Relaxed surfaces of BNZr2 (I41/amd)

Miller indices refer to the conventional cell with roughly a = 4.7 Å, c = 9.5 Å. A slab's termination, or an adsorbate's site, needn't be the most stable one. Unless it was free, the lattice is the bulk crystal's, which may come from another functional.

A (100) slab (10 B, 10 N and 20 Zr atoms), relaxed in r2SCAN:
40
Lattice="4.734 0 0 0 9.4766 0 0 0 24.4679" pbc="T T F"
B 0 0.006 7.419
B 2.367 2.363 7.419
N 0 4.771 7.541
N 2.367 7.075 7.541
Zr 0 2.503 7.605
Zr 2.367 4.83 7.591
Zr 0 7.016 7.591
Zr 2.367 9.343 7.605
N 0 2.371 9.825
N 2.367 9.475 9.825
Zr 0 0.045 9.863
Zr 2.367 2.324 9.863
Zr 0 4.705 9.921
B 2.367 4.73 9.863
B 0 7.116 9.863
Zr 2.367 7.141 9.921
B 0 0.012 12.234
Zr 0 2.419 12.234
B 2.367 2.357 12.234
N 0 4.739 12.234
Zr 2.367 4.779 12.234
Zr 0 7.066 12.234
N 2.367 7.107 12.234
Zr 2.367 9.427 12.234
Zr 0 4.705 14.547
Zr 2.367 7.141 14.547
Zr 0 0.045 14.605
Zr 2.367 2.324 14.605
N 0 2.371 14.643
B 2.367 4.73 14.605
B 0 7.116 14.605
N 2.367 9.475 14.643
Zr 0 2.503 16.863
N 0 4.771 16.927
Zr 2.367 4.83 16.877
Zr 0 7.016 16.877
N 2.367 7.075 16.927
Zr 2.367 9.343 16.863
B 0 0.006 17.049
B 2.367 2.363 17.049

A (001) slab (6 B, 6 N and 12 Zr atoms), relaxed in r2SCAN:
24
Lattice="4.734 0 0 0 4.734 0 0 0 26.9641" pbc="T T F"
B 2.367 0 7.528
Zr 0 0 7.584
N 0 2.367 7.625
Zr 2.367 2.367 7.706
B 0 0 9.923
Zr 0 2.367 9.899
N 2.367 2.367 9.885
Zr 2.367 0 10.001
Zr 2.367 2.367 12.25
Zr 0 0 12.349
N 2.367 0 12.29
B 0 2.367 12.295
Zr 2.367 0 14.615
N 0 0 14.674
Zr 0 2.367 14.714
B 2.367 2.367 14.669
Zr 0 0 16.963
B 2.367 0 17.042
N 0 2.367 17.079
Zr 2.367 2.367 17.065
Zr 0 2.367 19.258
N 2.367 2.367 19.339
B 0 0 19.436
Zr 2.367 0 19.38
